Relaxed structures from a DFT study of these cases:
- N in place of one Si atom in the top plane of the Si-terminated tetragonal MoSi2(112) surface
- N in place of one Si atom 0.5 Å below the Si-terminated tetragonal MoSi2(112) surface
- N in place of one Si atom 2.5 Å below the Si-terminated tetragonal MoSi2(112) surface
- N in place of one Si atom 4.4 Å below the Si-terminated tetragonal MoSi2(112) surface

They can include metastable forms, forms that only their symmetry keeps from distorting, and reference structures, such as a clean host or a free molecule. Many lattices were held, and may come from another functional. Learned potentials proposed many of the starting structures, and made any amorphous part.

A slab (20 Mo, 1 N and 47 Si atoms), relaxed in rev-vdW-DF2 with the first 20 atoms held:
68
Lattice="9.0932 0 0 -4.5466 9.0856 0 0 0 24" pbc="T T F"
Si 2.273 3.452 5.5
Si 6.82 3.452 5.5
Si -2.273 7.995 5.5
Si 2.273 7.995 5.5
Si 0 2.289 6.172
Si 4.546 2.289 6.172
Si 0 6.832 6.172
Si 4.546 6.832 6.172
Mo 2.273 1.168 6.82
Mo 6.82 1.168 6.82
Mo -2.273 5.711 6.82
Mo 2.273 5.711 6.82
Si 0 0.047 7.468
Si 4.546 0.047 7.468
Si 0 4.59 7.468
Si 4.546 4.59 7.468
Si 2.273 3.426 8.141
Si 6.82 3.426 8.141
Si -2.273 7.969 8.141
Si 2.273 7.969 8.141
Mo 0.004 2.296 8.794
Mo 4.544 2.297 8.794
Mo 0 6.835 8.793
Mo 4.546 6.836 8.793
Si 2.274 1.163 9.402
Si 6.818 1.162 9.402
Si -2.273 5.702 9.401
Si 2.273 5.701 9.407
Si -0.001 0.007 10.089
Si 4.548 0.009 10.092
Si 0.002 4.549 10.102
Si 4.547 4.548 10.107
Mo 6.818 3.423 10.746
Mo -2.269 7.967 10.743
Mo 2.268 7.957 10.746
Mo 2.275 3.421 10.774
Si 0.001 2.301 11.435
Si 4.541 2.304 11.442
Si 0.004 6.839 11.431
Si 4.548 6.834 11.422
Si 2.268 1.131 12.067
Si 6.824 1.139 12.064
Si -2.268 5.684 12.075
Si 2.266 5.665 12.069
Mo 4.555 0.02 12.699
Mo 0.008 4.559 12.72
Mo 4.533 4.575 12.737
Mo 4.534 9.083 12.684
Si 6.803 3.389 13.309
Si -2.261 7.949 13.316
Si 2.287 7.943 13.298
Si 2.264 3.366 13.399
Si 4.583 6.845 14.137
Si 0.047 2.292 14.192
Si 4.506 2.254 14.207
Si -0.014 6.816 14.168
Mo 2.253 1.027 14.584
Mo 6.826 1.108 14.604
Mo -2.245 5.655 14.614
Mo 2.344 5.591 14.763
Si 4.486 0.016 15.3
Si 4.485 9.083 15.283
Si 4.783 4.41 15.354
Si 0.045 4.6 15.362
Si 7.116 3.297 15.78
Si -2.469 7.858 15.813
Si 2.037 7.899 15.762
N 3.315 4.816 16.152

A slab (20 Mo, 1 N and 47 Si atoms), relaxed in rev-vdW-DF2 with the first 20 atoms held:
68
Lattice="9.0932 0 0 -4.5466 9.0856 0 0 0 24" pbc="T T F"
Si 2.273 3.452 5.5
Si 6.82 3.452 5.5
Si -2.273 7.995 5.5
Si 2.273 7.995 5.5
Si 0 2.289 6.172
Si 4.546 2.289 6.172
Si 0 6.832 6.172
Si 4.546 6.832 6.172
Mo 2.273 1.168 6.82
Mo 6.82 1.168 6.82
Mo -2.273 5.711 6.82
Mo 2.273 5.711 6.82
Si 0 0.047 7.468
Si 4.546 0.047 7.468
Si 0 4.59 7.468
Si 4.546 4.59 7.468
Si 2.273 3.426 8.141
Si 6.82 3.426 8.141
Si -2.273 7.969 8.141
Si 2.273 7.969 8.141
Mo 0 2.294 8.79
Mo 4.546 2.293 8.794
Mo -0.001 6.837 8.797
Mo 4.549 6.837 8.792
Si 2.275 1.161 9.404
Si 6.818 1.162 9.4
Si -2.272 5.705 9.405
Si 2.275 5.703 9.4
Si -0.002 0.002 10.098
Si 4.541 0.008 10.099
Si 4.551 4.549 10.098
Si 0 4.553 10.105
Mo 2.279 3.422 10.746
Mo 6.817 3.419 10.746
Mo 2.276 7.97 10.743
Mo -2.283 7.968 10.758
Si 0.017 2.299 11.391
Si 4.54 2.307 11.436
Si 0.002 6.85 11.434
Si 4.548 6.833 11.423
Si 6.8 1.134 12.069
Si 2.269 1.152 12.089
Si -2.258 5.68 12.085
Si 2.264 5.688 12.065
Mo 0.009 0.023 12.728
Mo 4.528 0.018 12.722
Mo -0.004 4.533 12.711
Mo 4.551 4.573 12.714
Si 6.781 3.405 13.305
Si 2.299 3.459 13.346
Si 2.282 7.928 13.307
Si -2.259 7.951 13.339
Si -0.155 2.237 13.999
Si 4.5 2.301 14.243
Si -0.025 6.799 14.15
Si 4.602 6.761 14.178
Mo 6.776 1.08 14.622
Mo 2.312 5.718 14.614
Mo 2.192 1.156 14.675
Mo -2.238 5.6 14.653
Si 4.431 0.04 15.313
Si 4.406 8.971 15.288
Si 0.409 4.301 15.377
Si 4.408 4.497 15.388
N 0.904 2.522 15.472
Si 6.689 3.324 15.748
Si -2.399 7.853 15.839
Si 1.917 7.85 15.78

A slab (20 Mo, 1 N and 47 Si atoms), relaxed in rev-vdW-DF2 with the first 20 atoms held:
68
Lattice="9.0932 0 0 -4.5466 9.0856 0 0 0 24" pbc="T T F"
Si 2.273 3.452 5.5
Si 6.82 3.452 5.5
Si -2.273 7.995 5.5
Si 2.273 7.995 5.5
Si 0 2.289 6.172
Si 4.546 2.289 6.172
Si 0 6.832 6.172
Si 4.546 6.832 6.172
Mo 2.273 1.168 6.82
Mo 6.82 1.168 6.82
Mo -2.273 5.711 6.82
Mo 2.273 5.711 6.82
Si 0 0.047 7.468
Si 4.546 0.047 7.468
Si 0 4.59 7.468
Si 4.546 4.59 7.468
Si 2.273 3.426 8.141
Si 6.82 3.426 8.141
Si -2.273 7.969 8.141
Si 2.273 7.969 8.141
Mo 0 2.297 8.799
Mo 4.547 2.293 8.806
Mo 0 6.838 8.8
Mo 4.547 6.837 8.797
Si 2.272 1.162 9.403
Si 6.821 1.162 9.403
Si -2.271 5.706 9.403
Si 2.272 5.706 9.403
Si 0 0.005 10.1
Si 4.547 0.001 10.094
Si 4.547 4.547 10.089
Si 0.001 4.562 10.095
Mo 2.265 3.428 10.765
Mo 6.827 3.427 10.765
Mo -2.279 7.966 10.757
Mo 2.279 7.966 10.757
Si 0 2.292 11.415
Si 4.546 2.303 11.426
Si 0.001 6.839 11.442
Si 4.547 6.836 11.419
Si 2.277 1.138 12.083
Si 6.817 1.136 12.081
Si -2.277 5.686 12.062
Si 2.278 5.687 12.062
Mo -0.001 0.014 12.718
Mo 4.547 0.01 12.713
Mo -0.001 4.537 12.738
Mo 4.547 4.56 12.707
Si 2.259 3.383 13.342
Si 6.831 3.381 13.341
Si -2.257 7.936 13.32
Si 2.267 7.938 13.329
Si 0.002 2.222 14.074
Si 4.545 2.33 14.176
Si 4.537 6.832 14.168
Si 0.008 7.081 14.314
Mo 2.284 1.105 14.65
Mo -2.22 5.607 14.623
Mo 2.219 5.614 14.621
Mo 6.808 1.105 14.65
N -0.002 5.355 14.697
Si 9.065 0.019 15.306
Si 4.545 4.621 15.296
Si 4.536 0.103 15.407
Si 2.442 3.313 15.825
Si 6.651 3.315 15.829
Si -2.473 7.852 15.827
Si 2.232 7.873 15.866

A slab (20 Mo, 1 N and 47 Si atoms), relaxed in rev-vdW-DF2 with the first 20 atoms held:
68
Lattice="9.0932 0 0 -4.5466 9.0856 0 0 0 24" pbc="T T F"
Si 2.273 3.452 5.5
Si 6.82 3.452 5.5
Si -2.273 7.995 5.5
Si 2.273 7.995 5.5
Si 0 2.289 6.172
Si 4.546 2.289 6.172
Si 0 6.832 6.172
Si 4.546 6.832 6.172
Mo 2.273 1.168 6.82
Mo 6.82 1.168 6.82
Mo -2.273 5.711 6.82
Mo 2.273 5.711 6.82
Si 0 0.047 7.468
Si 4.546 0.047 7.468
Si 0 4.59 7.468
Si 4.546 4.59 7.468
Si 2.273 3.426 8.141
Si 6.82 3.426 8.141
Si -2.273 7.969 8.141
Si 2.273 7.969 8.141
Mo 0 2.297 8.791
Mo 4.547 2.295 8.796
Mo 0 6.835 8.798
Mo 4.546 6.835 8.783
Si 2.272 1.16 9.402
Si 6.82 1.16 9.402
Si -2.275 5.705 9.405
Si 2.275 5.704 9.404
Si 0 0.005 10.098
Si 4.547 0.006 10.098
Si 0 4.548 10.11
Si 4.547 4.552 10.096
Mo 2.252 3.424 10.746
Mo 6.841 3.426 10.746
Mo -2.269 7.964 10.732
Mo 2.27 7.963 10.734
Si -0.001 2.315 11.432
Si 4.545 2.304 11.438
Si 4.547 6.836 11.419
Si -0.002 6.842 11.454
Si 2.28 1.134 12.076
Si 6.814 1.136 12.075
Si -2.259 5.687 12.085
Si 2.259 5.686 12.084
Mo 4.546 0 12.717
Mo 4.546 4.564 12.667
Mo 4.546 9.076 12.707
Mo 0 4.554 12.859
Si 2.383 3.392 13.298
Si 6.711 3.394 13.297
Si -2.254 7.957 13.295
Si 2.249 7.959 13.294
Si 0.007 2.185 14.046
Si 0.002 6.811 14.202
Si 4.545 6.847 14.158
Si 4.547 2.384 14.365
Mo 2.27 1.132 14.619
Mo 6.831 1.139 14.614
Mo -2.354 5.705 14.631
Mo 2.349 5.7 14.629
N 0.007 3.658 15.072
Si 4.559 0.073 15.274
Si 4.546 4.632 15.329
Si 0.006 0.087 15.358
Si -1.716 3.458 15.647
Si 1.728 3.449 15.653
Si -2.35 7.904 15.742
Si 2.406 7.901 15.736

A slab (20 Mo, 1 N and 47 Si atoms), relaxed in rev-vdW-DF2 with the first 20 atoms held:
68
Lattice="9.0932 0 0 -4.5466 9.0856 0 0 0 24" pbc="T T F"
Si 2.273 3.452 5.5
Si 6.82 3.452 5.5
Si -2.273 7.995 5.5
Si 2.273 7.995 5.5
Si 0 2.289 6.172
Si 4.546 2.289 6.172
Si 0 6.832 6.172
Si 4.546 6.832 6.172
Mo 2.273 1.168 6.82
Mo 6.82 1.168 6.82
Mo -2.273 5.711 6.82
Mo 2.273 5.711 6.82
Si 0 0.047 7.468
Si 4.546 0.047 7.468
Si 0 4.59 7.468
Si 4.546 4.59 7.468
Si 2.273 3.426 8.141
Si 6.82 3.426 8.141
Si -2.273 7.969 8.141
Si 2.273 7.969 8.141
Mo 0.001 2.294 8.79
Mo 4.547 2.292 8.792
Mo -0.004 6.837 8.791
Mo 4.552 6.836 8.791
Si 2.274 1.163 9.4
Si 6.82 1.16 9.401
Si -2.274 5.699 9.401
Si 2.274 5.701 9.406
Si -0.001 0.008 10.095
Si 4.549 0.009 10.097
Si 0.002 4.544 10.108
Si 4.545 4.545 10.104
Mo 6.818 3.418 10.746
Mo -2.273 7.966 10.749
Mo 2.275 7.962 10.737
Mo 2.273 3.422 10.756
Si 0.003 2.308 11.428
Si 4.54 2.313 11.436
Si 0.012 6.835 11.426
Si 4.544 6.832 11.429
Si 2.272 1.145 12.059
Si 6.817 1.144 12.069
Si -2.276 5.676 12.053
Si 2.273 5.668 12.089
Mo 4.556 0.015 12.704
Mo 9.08 0.015 12.695
Mo -0.005 4.559 12.726
Mo 4.554 4.561 12.724
Si 6.818 3.396 13.33
Si 2.286 7.926 13.301
Si -2.263 7.952 13.304
Si 2.271 3.412 13.439
Si 0.012 2.245 14.096
Si 4.493 2.271 14.141
Si 0.001 6.821 14.149
Si 4.564 6.803 14.187
Mo 2.255 1.07 14.572
Mo 6.814 1.105 14.617
Mo -2.247 5.647 14.63
Mo 2.301 5.686 14.641
Si 4.49 0.041 15.29
Si 9.045 0.041 15.284
Si 0.256 4.517 15.398
Si 4.49 4.528 15.375
Si -2.486 7.885 15.777
Si 2.117 7.897 15.766
Si 6.599 3.307 15.854
N -1.267 4.485 16.199

A slab (20 Mo, 1 N and 47 Si atoms), relaxed in rev-vdW-DF2 with the first 20 atoms held:
68
Lattice="9.0932 0 0 -4.5466 9.0856 0 0 0 24" pbc="T T F"
Si 2.273 3.452 5.5
Si 6.82 3.452 5.5
Si -2.273 7.995 5.5
Si 2.273 7.995 5.5
Si 0 2.289 6.172
Si 4.546 2.289 6.172
Si 0 6.832 6.172
Si 4.546 6.832 6.172
Mo 2.273 1.168 6.82
Mo 6.82 1.168 6.82
Mo -2.273 5.711 6.82
Mo 2.273 5.711 6.82
Si 0 0.047 7.468
Si 4.546 0.047 7.468
Si 0 4.59 7.468
Si 4.546 4.59 7.468
Si 2.273 3.426 8.141
Si 6.82 3.426 8.141
Si -2.273 7.969 8.141
Si 2.273 7.969 8.141
Mo 0 2.291 8.799
Mo 4.545 2.292 8.798
Mo 0.001 6.84 8.796
Mo 4.55 6.838 8.806
Si 2.273 1.159 9.4
Si 6.819 1.159 9.402
Si -2.27 5.704 9.4
Si 2.274 5.709 9.405
Si -0.001 0.002 10.102
Si 4.538 0.011 10.111
Si 0.008 4.549 10.091
Si 4.547 4.551 10.095
Mo 2.278 3.418 10.746
Mo 6.824 3.423 10.752
Mo -2.272 7.958 10.77
Mo 2.266 7.973 10.762
Si 0.002 2.29 11.422
Si 4.552 2.298 11.412
Si -0.002 6.845 11.413
Si 4.539 6.847 11.44
Si 2.259 1.138 12.058
Si 6.812 1.148 12.09
Si -2.268 5.662 12.075
Si 2.291 5.679 12.075
Mo 0.006 0.011 12.729
Mo 4.545 0.025 12.742
Mo 4.543 4.549 12.706
Mo 0.016 4.551 12.696
Si 2.282 3.398 13.325
Si 6.85 3.412 13.327
Si -2.413 7.868 13.321
Si 2.234 7.95 13.332
Si 4.58 2.367 14.134
Si 0.062 6.686 14.091
Si -0.001 2.287 14.166
Si 4.578 6.83 14.258
Mo 2.31 1.149 14.587
Mo 6.844 1.107 14.643
Mo -2.279 5.587 14.61
Mo 2.255 5.651 14.645
N -0.978 8.152 14.579
Si -0.035 4.525 15.33
Si 4.518 4.568 15.336
Si 0.113 0.094 15.384
Si 4.524 0.369 15.57
Si 2.067 3.304 15.842
Si 6.641 3.327 15.831
Si 2.671 7.847 15.788

A slab (20 Mo, 1 N and 47 Si atoms), relaxed in rev-vdW-DF2 with the first 20 atoms held:
68
Lattice="9.0932 0 0 -4.5466 9.0856 0 0 0 24" pbc="T T F"
Si 2.273 3.452 5.5
Si 6.82 3.452 5.5
Si -2.273 7.995 5.5
Si 2.273 7.995 5.5
Si 0 2.289 6.172
Si 4.546 2.289 6.172
Si 0 6.832 6.172
Si 4.546 6.832 6.172
Mo 2.273 1.168 6.82
Mo 6.82 1.168 6.82
Mo -2.273 5.711 6.82
Mo 2.273 5.711 6.82
Si 0 0.047 7.468
Si 4.546 0.047 7.468
Si 0 4.59 7.468
Si 4.546 4.59 7.468
Si 2.273 3.426 8.141
Si 6.82 3.426 8.141
Si -2.273 7.969 8.141
Si 2.273 7.969 8.141
Mo 0.002 2.292 8.798
Mo 4.547 2.291 8.8
Mo -0.003 6.838 8.805
Mo 4.546 6.841 8.796
Si 2.273 1.16 9.401
Si 6.821 1.16 9.403
Si -2.277 5.704 9.401
Si 2.272 5.709 9.405
Si 0.01 0.011 10.111
Si 4.548 0.002 10.101
Si 4.54 4.549 10.091
Si 0 4.551 10.095
Mo 2.269 3.418 10.747
Mo 6.815 3.423 10.753
Mo -2.275 7.958 10.771
Mo 2.282 7.973 10.762
Si -0.007 2.298 11.412
Si 4.544 2.29 11.424
Si 0.008 6.847 11.439
Si 4.548 6.845 11.415
Si 2.288 1.138 12.059
Si 6.827 1.147 12.09
Si -2.279 5.66 12.074
Si 2.256 5.68 12.078
Mo 0.001 0.027 12.741
Mo 4.54 0.01 12.727
Mo 0.006 4.548 12.704
Mo 4.53 4.551 12.696
Si 2.263 3.399 13.327
Si 6.792 3.411 13.327
Si -2.133 7.863 13.323
Si 2.311 7.95 13.335
Si -0.033 2.369 14.135
Si 4.49 6.686 14.099
Si 4.547 2.286 14.17
Si -0.029 6.83 14.259
Mo 2.234 1.15 14.589
Mo 6.796 1.107 14.643
Mo -2.266 5.583 14.609
N -3.568 8.162 14.575
Mo 2.292 5.654 14.651
Si 4.584 4.522 15.331
Si 0.029 4.567 15.335
Si 4.431 0.09 15.384
Si 0.021 0.373 15.568
Si 2.47 3.307 15.849
Si 6.988 3.325 15.836
Si 1.885 7.858 15.796

A slab (20 Mo, 1 N and 47 Si atoms), relaxed in rev-vdW-DF2 with the first 20 atoms held:
68
Lattice="9.0932 0 0 -4.5466 9.0856 0 0 0 24" pbc="T T F"
Si 2.273 3.452 5.5
Si 6.82 3.452 5.5
Si -2.273 7.995 5.5
Si 2.273 7.995 5.5
Si 0 2.289 6.172
Si 4.546 2.289 6.172
Si 0 6.832 6.172
Si 4.546 6.832 6.172
Mo 2.273 1.168 6.82
Mo 6.82 1.168 6.82
Mo -2.273 5.711 6.82
Mo 2.273 5.711 6.82
Si 0 0.047 7.468
Si 4.546 0.047 7.468
Si 0 4.59 7.468
Si 4.546 4.59 7.468
Si 2.273 3.426 8.141
Si 6.82 3.426 8.141
Si -2.273 7.969 8.141
Si 2.273 7.969 8.141
Mo 0 2.287 8.808
Mo 4.547 2.287 8.808
Mo -0.01 6.841 8.81
Mo 4.557 6.842 8.81
Si 2.273 1.156 9.395
Si 6.82 1.158 9.399
Si -2.273 5.714 9.418
Si 2.274 5.706 9.398
Si 4.55 -0.001 10.096
Si -0.003 4.549 10.098
Si 4.55 4.551 10.1
Si 4.544 9.085 10.097
Mo 2.273 3.438 10.722
Mo 6.819 3.419 10.758
Mo -2.272 7.972 10.835
Mo 2.27 7.966 10.767
Si -0.007 2.284 11.424
Si 4.555 2.29 11.427
Si -0.007 6.814 11.444
Si 4.553 6.812 11.443
Si 2.278 1.22 12.02
Si 6.815 1.127 12.061
Si -2.273 5.663 12.12
Si 2.27 5.672 12.071
Mo 0.023 4.522 12.703
Mo 4.522 4.534 12.705
Mo -4.473 9.067 12.72
Mo -0.079 9.07 12.728
N -2.285 8.491 12.984
Si 2.275 3.411 13.3
Si 6.819 3.353 13.305
Si 2.305 7.932 13.301
Si -0.01 2.288 14.211
Si 4.551 2.29 14.205
Si -0.025 6.744 14.156
Si 4.537 6.749 14.209
Mo 6.814 1.082 14.577
Mo 2.273 1.161 14.584
Mo -2.274 5.446 14.645
Mo 2.265 5.647 14.636
Si -2.293 7.806 14.683
Si -0.002 4.495 15.325
Si 4.52 4.497 15.325
Si 0.007 0.054 15.359
Si 4.477 0.08 15.379
Si 2.006 7.865 15.748
Si 2.228 3.34 15.81
Si 6.768 3.272 15.846

A slab (20 Mo, 1 N and 47 Si atoms), relaxed in rev-vdW-DF2 with the first 20 atoms held:
68
Lattice="9.0932 0 0 -4.5466 9.0856 0 0 0 24" pbc="T T F"
Si 2.273 3.452 5.5
Si 6.82 3.452 5.5
Si -2.273 7.995 5.5
Si 2.273 7.995 5.5
Si 0 2.289 6.172
Si 4.546 2.289 6.172
Si 0 6.832 6.172
Si 4.546 6.832 6.172
Mo 2.273 1.168 6.82
Mo 6.82 1.168 6.82
Mo -2.273 5.711 6.82
Mo 2.273 5.711 6.82
Si 0 0.047 7.468
Si 4.546 0.047 7.468
Si 0 4.59 7.468
Si 4.546 4.59 7.468
Si 2.273 3.426 8.141
Si 6.82 3.426 8.141
Si -2.273 7.969 8.141
Si 2.273 7.969 8.141
Mo 0 2.288 8.83
Mo 4.546 2.291 8.802
Mo 4.547 6.843 8.793
Mo -0.001 6.854 8.773
Si 2.272 1.128 9.41
Si 6.822 1.127 9.411
Si -2.296 5.698 9.398
Si 2.296 5.698 9.398
Si 0.001 4.683 10.012
Si 4.547 0 10.115
Si 4.547 4.537 10.087
Si -0.001 0.054 10.191
Mo 2.232 3.395 10.734
Mo 6.855 3.393 10.735
Mo -2.262 7.926 10.74
Mo 2.257 7.925 10.739
N 0.001 3.092 10.902
Si 4.549 2.264 11.433
Si 4.547 6.812 11.415
Si 0.002 6.827 11.451
Si 2.171 1.117 12.078
Si 6.922 1.114 12.074
Si -2.285 5.652 12.064
Si 2.278 5.654 12.065
Mo -0.003 4.476 12.644
Mo 4.542 4.504 12.682
Mo -0.004 9.071 12.717
Mo 4.542 8.977 12.778
Si 2.285 3.33 13.301
Si 6.816 3.326 13.3
Si -2.239 7.899 13.289
Si 2.257 7.9 13.296
Si -0.022 2.199 14.038
Si 4.522 2.231 14.189
Si -0.025 6.785 14.198
Si 4.51 6.776 14.168
Mo 2.282 1.039 14.645
Mo 6.799 1.042 14.649
Mo -2.272 5.578 14.603
Mo 2.258 5.58 14.604
Si -0.081 4.469 15.242
Si 4.475 4.504 15.294
Si -0.058 9.062 15.337
Si 9.022 0.019 15.372
Si 1.935 3.241 15.75
Si -2.61 7.776 15.721
Si 6.57 3.267 15.765
Si 2.03 7.784 15.753

A slab (20 Mo, 1 N and 47 Si atoms), relaxed in rev-vdW-DF2 with the first 20 atoms held:
68
Lattice="9.0932 0 0 -4.5466 9.0856 0 0 0 24" pbc="T T F"
Si 2.273 3.452 5.5
Si 6.82 3.452 5.5
Si -2.273 7.995 5.5
Si 2.273 7.995 5.5
Si 0 2.289 6.172
Si 4.546 2.289 6.172
Si 0 6.832 6.172
Si 4.546 6.832 6.172
Mo 2.273 1.168 6.82
Mo 6.82 1.168 6.82
Mo -2.273 5.711 6.82
Mo 2.273 5.711 6.82
Si 0 0.047 7.468
Si 4.546 0.047 7.468
Si 0 4.59 7.468
Si 4.546 4.59 7.468
Si 2.273 3.426 8.141
Si 6.82 3.426 8.141
Si -2.273 7.969 8.141
Si 2.273 7.969 8.141
Mo 0.005 2.296 8.719
Mo 4.535 2.293 8.791
Mo 0.008 6.824 8.787
Mo 4.553 6.847 8.789
Si 2.239 1.186 9.432
Si 6.863 1.181 9.418
Si -2.268 5.697 9.391
Si 2.275 5.693 9.398
Si 4.569 0.007 10.085
Si 0.008 0.078 10.141
Si -0.041 4.455 10.063
Si 4.559 4.539 10.101
Mo 6.781 3.442 10.715
Mo 2.298 7.943 10.734
Mo -2.246 7.969 10.748
Mo 2.257 3.427 10.766
Si 4.577 2.278 11.441
Si 0.035 6.842 11.388
Si 4.577 6.839 11.407
Si 6.946 1.147 12.028
Si -2.25 5.68 12.039
Si 2.337 1.07 12.088
Si 2.343 5.689 12.081
N 1.014 2.822 12.49
Mo 4.583 4.524 12.723
Mo 0.02 4.606 12.651
Mo 0.093 9.075 12.719
Mo -4.47 9.032 12.751
Si 6.924 3.38 13.245
Si -2.199 7.905 13.314
Si 2.327 7.928 13.299
Si 2.503 3.357 13.477
Si 0.095 2.22 14.123
Si 4.641 2.23 14.198
Si 0.096 6.811 14.162
Si 4.632 6.824 14.16
Mo 6.93 1.087 14.607
Mo -2.2 5.619 14.603
Mo 2.328 5.61 14.63
Mo 2.377 1.035 14.664
Si 0.008 4.561 15.265
Si 4.567 4.577 15.336
Si 0.168 9.064 15.323
Si -4.414 9.075 15.362
Si 6.623 3.292 15.724
Si -1.905 7.798 15.791
Si 2.649 7.814 15.776
Si 1.879 3.213 15.856
